Relaxed crystal structures

VMnP2 (Pmn21), relaxed in r2SCAN:
{"group": "Pmn2_1", "cell": {"a": 3.314, "b": 5.554, "c": 6.051}, "sites": [["Mn", "2a", 0, 0.7552, 0.21], ["V", "2a", 0, 0.2554, 0.2927], ["P", "2a", 0, 0.9621, 0.579], ["P", "2a", 0, 0.4603, 0.9251]]}

VFeP2 (Pmn21), relaxed in r2SCAN:
{"group": "Pmn2_1", "cell": {"a": 3.178, "b": 5.37, "c": 6.012}, "sites": [["Fe", "2a", 0, 0.7517, 0.21], ["V", "2a", 0, 0.2565, 0.3187], ["P", "2a", 0, 0.9485, 0.5882], ["P", "2a", 0, 0.4347, 0.9465]]}

TiVP2 (Pnnm), relaxed in r2SCAN:
{"group": "Pnnm", "cell": {"a": 5.997, "b": 5.894, "c": 3.428}, "sites": [["V", "2a", 0, 0, 0], ["Ti", "2d", 0, 0.5, 0.5], ["P", "4g", 0.2511, 0.3352, 0]]}

VMnP2 (Pmc21), relaxed in r2SCAN:
{"group": "Pmc2_1", "cell": {"a": 3.274, "b": 6.008, "c": 5.496}, "sites": [["Mn", "2a", 0, 0.9453, 0.005], ["V", "2b", 0.5, 0.5502, 0.9959], ["P", "2a", 0, 0.3257, 0.2023], ["P", "2b", 0.5, 0.1728, 0.8034]]}

V2FeNiP2 (Pmc21), relaxed in r2SCAN:
{"group": "Pmc2_1", "cell": {"a": 3.565, "b": 6.657, "c": 5.804}, "sites": [["V", "2a", 0, 0.9241, 0.026], ["V", "2b", 0.5, 0.5731, 0.969], ["Fe", "2a", 0, 0.3061, 0.1285], ["Ni", "2b", 0.5, 0.1843, 0.8484], ["P", "2a", 0, 0.6208, 0.2555], ["P", "2b", 0.5, 0.8662, 0.7351]]}
